Relaxed structures: P63/mmc Tl(10-10) on P212121 Ag2GeO3(010)

5 cells of Tl(10-10) on 2 of Ag2GeO3(010), with [2-423] along [100]; the film is strained by +4.6% and −3.7% in the plane and −0.2% along its normal. The learned potential PET-MAD placed the film on the substrate, for up to three pairs of terminations. DFT then relaxed up to 6 Å on each side of the interface, with the rest of the substrate held and the rest of the film rigid, and the same atoms of each slab alone.

The interface (Ag56Ge28O84Tl40), relaxed in r2SCAN+rVV10:
208
Lattice="-9.3033 0 0 -4.6517 -10.4887 0 0 0 50.4" pbc="T T F"
O -8.938 -4.335 7.056
O -4.286 -4.335 7.056
Ag -7.256 -3.263 7.589
Ag -2.604 -3.263 7.589
Ge -9.579 -4.576 8.632
Ge -4.928 -4.576 8.632
O -10.778 -5.856 8.778
O -6.127 -5.856 8.778
O -10.333 -2.973 9.008
O -5.682 -2.973 9.008
Ag -8.718 -1.341 8.97
Ag -4.066 -1.341 8.97
O -8.437 -4.792 9.996
O -3.785 -4.792 9.996
O -12.614 -7.622 10.148
O -7.963 -7.622 10.148
Ge -11.841 -6.068 10.178
Ge -7.189 -6.068 10.178
Ag -11.254 -9.211 10.29
Ag -6.603 -9.211 10.29
O -5.283 -0.342 10.575
O -0.631 -0.342 10.575
Ag -6.964 -2.604 10.699
Ag -2.312 -2.604 10.699
O -11.049 -5.773 11.705
O -6.398 -5.773 11.705
Ag -9.4 -7.599 11.88
Ag -4.749 -7.599 11.88
Ag -9.755 -4.102 12.109
Ag -5.103 -4.102 12.109
Ge -9.209 -0.675 12.113
Ge -4.557 -0.675 12.113
O -8.471 -2.259 12.216
O -3.819 -2.259 12.216
O -12.669 -9.889 12.419
O -8.017 -9.889 12.419
O -5.691 -0.638 13.487
O -1.039 -0.638 13.487
O -10.703 -8.271 13.699
O -6.051 -8.271 13.699
Ge -11.523 -9.817 13.773
Ge -6.871 -9.817 13.773
Ag -12.05 -6.561 13.792
Ag -7.399 -6.561 13.792
Ag -7.064 -2.877 13.937
Ag -2.413 -2.877 13.937
O -8.616 -4.832 14.062
O -3.964 -4.832 14.062
O -12.317 -10.076 15.286
O -7.665 -10.076 15.286
Ag -9.216 -8.121 15.411
Ag -4.565 -8.121 15.411
Ge -9.41 -4.573 15.576
Ge -4.758 -4.573 15.576
O -10.23 -3.027 15.649
O -5.578 -3.027 15.649
Ag -8.882 -1.316 15.556
Ag -4.231 -1.316 15.556
O -10.59 -5.882 15.861
O -5.938 -5.882 15.861
O -8.264 -4.606 16.952
O -3.612 -4.606 16.952
O -12.556 -7.462 17.164
O -7.904 -7.462 17.164
Ge -11.735 -5.916 17.238
Ge -7.084 -5.916 17.238
Ag -11.208 -9.172 17.257
Ag -6.556 -9.172 17.257
Ag -6.891 -2.368 17.402
Ag -2.239 -2.368 17.402
O -5.34 -0.413 17.527
O -0.688 -0.413 17.527
O -10.941 -5.657 18.751
O -6.29 -5.657 18.751
Ag -9.39 -7.612 18.876
Ag -4.739 -7.612 18.876
Ag -9.724 -3.928 19.021
Ag -5.073 -3.928 19.021
Ge -9.197 -0.672 19.041
Ge -4.545 -0.672 19.041
O -8.377 -2.217 19.114
O -3.725 -2.217 19.114
O -12.669 -9.851 19.327
O -8.017 -9.851 19.327
O -5.691 -0.638 20.417
O -1.039 -0.638 20.417
O -10.703 -8.271 20.629
O -6.051 -8.271 20.629
Ge -11.523 -9.817 20.703
Ge -6.871 -9.817 20.703
Ag -12.05 -6.561 20.723
Ag -7.399 -6.561 20.723
Ag -7.064 -2.877 20.868
Ag -2.413 -2.877 20.868
O -8.616 -4.832 20.993
O -3.964 -4.832 20.993
O -12.317 -10.076 22.217
O -7.665 -10.076 22.217
Ag -9.216 -8.121 22.341
Ag -4.565 -8.121 22.341
Ge -9.41 -4.573 22.506
Ge -4.758 -4.573 22.506
Ag -8.882 -1.316 22.486
Ag -4.231 -1.316 22.486
O -10.23 -3.027 22.58
O -5.578 -3.027 22.58
O -10.59 -5.882 22.792
O -5.938 -5.882 22.792
O -8.264 -4.606 23.883
O -3.612 -4.606 23.883
O -12.556 -7.462 24.095
O -7.904 -7.462 24.095
Ag -11.208 -9.172 24.188
Ag -6.556 -9.172 24.188
Ge -11.735 -5.916 24.168
Ge -7.084 -5.916 24.168
Ag -6.891 -2.368 24.333
Ag -2.239 -2.368 24.333
O -5.34 -0.413 24.458
O -0.688 -0.413 24.458
O -10.941 -5.657 25.682
O -6.29 -5.657 25.682
Ag -9.39 -7.612 25.807
Ag -4.739 -7.612 25.807
Ag -9.724 -3.928 25.952
Ag -5.073 -3.928 25.952
O -8.377 -2.217 26.045
O -3.725 -2.217 26.045
Ge -9.197 -0.672 25.971
Ge -4.545 -0.672 25.971
O -12.669 -9.851 26.257
O -8.017 -9.851 26.257
O -5.668 -0.594 27.371
O -1.018 -0.634 27.355
O -6.119 -8.261 27.541
Ge -11.527 -9.792 27.626
Ge -6.881 -9.834 27.624
O -10.723 -8.241 27.599
Ag -7.468 -6.485 27.613
Ag -12.069 -6.493 27.651
Ag -7.107 -2.853 27.782
Ag -2.358 -2.868 27.778
O -3.929 -4.698 27.931
O -8.726 -4.772 28.019
O -7.607 -10.221 29.137
O -12.279 -10.105 29.164
Ag -4.688 -8.058 29.174
Ag -9.198 -8.045 29.253
Ge -4.826 -4.443 29.382
O -5.681 -2.929 29.491
Ag -8.995 -1.205 29.531
O -5.986 -5.777 29.604
Ge -9.472 -4.511 29.552
O -10.274 -2.946 29.642
Ag -4.919 -0.719 29.838
O -10.64 -5.819 29.865
O -3.382 -7.508 30.811
O -3.717 -4.528 30.782
O -7.857 -7.431 30.941
O -8.291 -4.581 30.887
Ag -6.614 -9.499 31.032
Ag -11.098 -9.216 31.025
Ge -7.059 -5.89 31.023
Ge -2.663 -5.937 31.048
Tl -2.643 -2.083 31.265
Tl -6.916 -2.248 31.569
Ag -9.091 -10.377 32.45
Ag -4.271 -9.176 32.364
O -6.239 -5.465 32.489
O -11.459 -5.837 32.701
Tl -9.512 -7.415 32.97
Tl -9.527 -1.346 33.397
Tl -4.545 -6.612 33.829
Tl -6.806 -9.139 33.928
Tl -7.874 -4.823 34.18
Tl -1.779 -4.008 34.233
Tl -11.424 -10.019 34.27
Tl -4.42 -2.06 34.394
Tl -9.008 -8.641 36.248
Tl -7.851 -2.212 36.235
Tl -11.627 -6.595 36.275
Tl -5.143 -4.457 36.395
Tl -1.535 -0.497 36.353
Tl -5.89 -7.588 37.153
Tl -12.476 -9.549 37.309
Tl -8.537 -5.458 37.329
Tl -1.958 -3.441 37.403
Tl -4.866 -1.147 37.383
Tl -7.471 -9.764 39.272
Tl -10.262 -7.667 39.272
Tl -3.75 -5.569 39.272
Tl -6.541 -3.471 39.272
Tl -9.332 -1.373 39.272
Tl -4.215 -8.718 40.235
Tl -7.007 -6.62 40.235
Tl -9.797 -4.523 40.235
Tl -3.285 -2.425 40.235
Tl -6.076 -0.327 40.235
Tl -8.865 -8.72 42.292
Tl -11.656 -6.623 42.292
Tl -5.144 -4.525 42.292
Tl -7.935 -2.427 42.292
Tl -1.423 -0.329 42.292
Tl -12.117 -9.769 43.231
Tl -5.605 -7.671 43.231
Tl -8.396 -5.574 43.231
Tl -1.884 -3.476 43.231
Tl -4.675 -1.378 43.231

The strained slab of P63/mmc Tl(10-10) alone (Tl40), relaxed in r2SCAN+rVV10:
40
Lattice="-9.3033 0 0 -4.6517 -10.4887 0 0 0 23.04" pbc="T T F"
Tl -7.597 -9.746 6.594
Tl -10.388 -7.648 6.594
Tl -3.876 -5.551 6.594
Tl -6.667 -3.453 6.594
Tl -9.458 -1.355 6.594
Tl -4.344 -8.697 7.566
Tl -7.135 -6.599 7.566
Tl -9.926 -4.501 7.566
Tl -3.413 -2.404 7.566
Tl -6.204 -0.306 7.566
Tl -9.001 -8.694 9.58
Tl -11.792 -6.597 9.58
Tl -5.28 -4.499 9.58
Tl -8.071 -2.401 9.58
Tl -1.558 -0.303 9.58
Tl -12.254 -9.744 10.514
Tl -5.742 -7.646 10.514
Tl -8.533 -5.549 10.514
Tl -2.02 -3.451 10.514
Tl -4.811 -1.353 10.514
Tl -7.606 -9.741 12.506
Tl -10.397 -7.643 12.506
Tl -3.885 -5.545 12.506
Tl -6.676 -3.448 12.506
Tl -9.467 -1.35 12.506
Tl -4.351 -8.695 13.469
Tl -7.142 -6.597 13.469
Tl -9.932 -4.499 13.469
Tl -3.42 -2.401 13.469
Tl -6.211 -0.304 13.469
Tl -9 -8.697 15.525
Tl -11.791 -6.599 15.525
Tl -5.279 -4.502 15.525
Tl -8.07 -2.404 15.525
Tl -1.558 -0.306 15.525
Tl -12.252 -9.746 16.465
Tl -5.74 -7.648 16.465
Tl -8.531 -5.55 16.465
Tl -2.019 -3.452 16.465
Tl -4.81 -1.355 16.465

The interface (Ag56Ge28O84Tl40), relaxed in r2SCAN+rVV10:
208
Lattice="-9.3033 0 0 -4.6517 -10.4887 0 0 0 48" pbc="T T F"
O -12.32 -7.318 6.623
O -7.669 -7.318 6.623
O -7.696 -4.271 6.571
O -3.044 -4.271 6.571
Ag -11.155 -9.085 6.929
Ag -6.503 -9.085 6.929
Ag -6.645 -2.381 7
Ag -1.993 -2.381 7
Ge -11.761 -5.766 7.083
Ge -7.109 -5.766 7.083
O -5.486 -0.463 7.171
O -0.835 -0.463 7.171
O -10.575 -5.79 8.334
O -5.923 -5.79 8.334
Ag -9.182 -7.64 8.479
Ag -4.53 -7.64 8.479
Ag -9.543 -3.938 8.571
Ag -4.891 -3.938 8.571
Ge -9.262 -0.67 8.654
Ge -4.61 -0.67 8.654
O -8.392 -2.156 8.795
O -3.74 -2.156 8.795
O -12.756 -9.821 8.957
O -8.104 -9.821 8.957
O -5.742 -0.614 10.044
O -1.09 -0.614 10.044
O -10.722 -8.277 10.228
O -6.07 -8.277 10.228
Ge -11.568 -9.799 10.313
Ge -6.917 -9.799 10.313
Ag -11.985 -6.544 10.369
Ag -7.334 -6.544 10.369
Ag -7.021 -2.84 10.462
Ag -2.369 -2.84 10.462
O -8.576 -4.851 10.648
O -3.924 -4.851 10.648
O -12.317 -10.076 11.84
O -7.665 -10.076 11.84
Ag -9.216 -8.121 11.965
Ag -4.565 -8.121 11.965
Ge -9.41 -4.573 12.13
Ge -4.758 -4.573 12.13
Ag -8.882 -1.316 12.11
Ag -4.231 -1.316 12.11
O -10.23 -3.027 12.203
O -5.578 -3.027 12.203
O -10.59 -5.882 12.415
O -5.938 -5.882 12.415
O -8.264 -4.606 13.506
O -3.612 -4.606 13.506
O -12.556 -7.462 13.718
O -7.904 -7.462 13.718
Ag -11.208 -9.172 13.812
Ag -6.556 -9.172 13.812
Ge -11.735 -5.916 13.792
Ge -7.084 -5.916 13.792
Ag -6.891 -2.368 13.957
Ag -2.239 -2.368 13.957
O -5.34 -0.413 14.081
O -0.688 -0.413 14.081
O -10.941 -5.657 15.305
O -6.29 -5.657 15.305
Ag -9.39 -7.612 15.43
Ag -4.739 -7.612 15.43
Ag -9.724 -3.928 15.575
Ag -5.073 -3.928 15.575
Ge -9.197 -0.672 15.595
Ge -4.545 -0.672 15.595
O -8.377 -2.217 15.669
O -3.725 -2.217 15.669
O -12.669 -9.851 15.881
O -8.017 -9.851 15.881
O -5.691 -0.638 16.971
O -1.039 -0.638 16.971
O -10.703 -8.271 17.184
O -6.051 -8.271 17.184
Ge -11.523 -9.817 17.257
Ge -6.871 -9.817 17.257
Ag -12.05 -6.561 17.277
Ag -7.399 -6.561 17.277
Ag -7.064 -2.877 17.422
Ag -2.413 -2.877 17.422
O -8.616 -4.832 17.547
O -3.964 -4.832 17.547
O -12.317 -10.076 18.771
O -7.665 -10.076 18.771
Ag -9.216 -8.121 18.896
Ag -4.565 -8.121 18.896
Ag -8.882 -1.316 19.041
Ag -4.231 -1.316 19.041
Ge -9.41 -4.573 19.06
Ge -4.758 -4.573 19.06
O -10.23 -3.027 19.134
O -5.578 -3.027 19.134
O -10.59 -5.882 19.346
O -5.938 -5.882 19.346
O -8.264 -4.606 20.437
O -3.612 -4.606 20.437
O -12.556 -7.462 20.649
O -7.904 -7.462 20.649
Ag -11.208 -9.172 20.742
Ag -6.556 -9.172 20.742
Ge -11.735 -5.916 20.723
Ge -7.084 -5.916 20.723
Ag -6.891 -2.368 20.887
Ag -2.239 -2.368 20.887
O -5.34 -0.413 21.012
O -0.688 -0.413 21.012
O -10.941 -5.657 22.236
O -6.29 -5.657 22.236
Ag -9.39 -7.612 22.361
Ag -4.739 -7.612 22.361
Ag -9.724 -3.928 22.506
Ag -5.073 -3.928 22.506
Ge -9.197 -0.672 22.526
Ge -4.545 -0.672 22.526
O -8.377 -2.217 22.599
O -3.725 -2.217 22.599
O -12.669 -9.851 22.811
O -8.017 -9.851 22.811
O -5.691 -0.638 23.902
O -1.039 -0.638 23.902
O -10.703 -8.271 24.114
O -6.051 -8.271 24.114
Ge -11.523 -9.817 24.188
Ge -6.871 -9.817 24.188
Ag -12.05 -6.561 24.207
Ag -7.399 -6.561 24.207
Ag -7.064 -2.877 24.353
Ag -2.413 -2.877 24.353
O -8.616 -4.832 24.477
O -3.964 -4.832 24.477
O -12.278 -10.052 25.724
O -7.675 -10.069 25.691
Ag -9.245 -8.135 25.828
Ag -4.537 -8.145 25.879
Ag -8.855 -1.321 25.945
Ge -9.408 -4.576 25.988
Ge -4.757 -4.576 25.979
Ag -4.268 -1.287 25.98
O -10.23 -3.04 26.086
O -5.583 -3.039 26.053
O -10.582 -5.876 26.328
O -5.91 -5.904 26.273
O -8.25 -4.639 27.364
O -3.637 -4.586 27.364
O -7.875 -7.506 27.534
Ge -7.08 -5.957 27.61
Ag -6.572 -9.249 27.662
O -12.518 -7.429 27.686
Ge -11.74 -5.867 27.684
Ag -11.225 -9.177 27.813
Ag -6.799 -2.269 27.756
Ag -2.304 -2.281 27.786
O -0.672 -0.468 27.836
O -5.271 -0.349 28.024
O -6.297 -5.734 29.158
O -11.028 -5.446 29.212
Ag -9.664 -3.791 29.334
Ag -9.116 -8.068 29.38
Ag -4.915 -7.737 29.387
O -8.241 -2.109 29.387
Ge -9.243 -0.612 29.417
Ag -5.035 -3.952 29.468
O -3.724 -2.239 29.533
Ge -4.521 -0.613 29.608
O -7.751 -10.029 29.792
O -12.978 -9.668 29.872
Tl -11.414 -7.404 30.758
Tl -8.117 -5.827 31.069
Tl -1.794 -1.578 31.225
Tl -7.429 -2.827 31.615
Tl -4.841 -6.018 31.792
Tl -10.692 -10.474 31.899
Tl -7.449 -8.776 31.869
Tl -4.369 -9.487 32.371
Tl -10.853 -4.61 32.466
Tl -4.34 -2.892 32.456
Tl -9.825 -8.753 34.394
Tl -6.445 -4.848 34.391
Tl -9.08 -2.527 34.384
Tl -2.538 -0.565 34.357
Tl -3.365 -6.916 34.479
Tl -5.753 -1.629 35.299
Tl -6.542 -7.954 35.358
Tl -9.444 -5.714 35.376
Tl -13.039 -10.047 35.492
Tl -3.002 -3.719 35.465
Tl -8.558 -9.953 37.367
Tl -11.349 -7.855 37.367
Tl -4.837 -5.758 37.367
Tl -7.628 -3.66 37.367
Tl -1.115 -1.562 37.367
Tl -5.302 -8.907 38.331
Tl -8.093 -6.809 38.331
Tl -10.884 -4.712 38.331
Tl -4.372 -2.614 38.331
Tl -7.163 -0.516 38.331
Tl -9.952 -8.909 40.387
Tl -3.439 -6.811 40.387
Tl -6.23 -4.714 40.387
Tl -9.021 -2.616 40.387
Tl -2.509 -0.518 40.387
Tl -13.204 -9.958 41.326
Tl -6.691 -7.86 41.326
Tl -9.482 -5.762 41.326
Tl -2.97 -3.665 41.326
Tl -5.761 -1.567 41.326
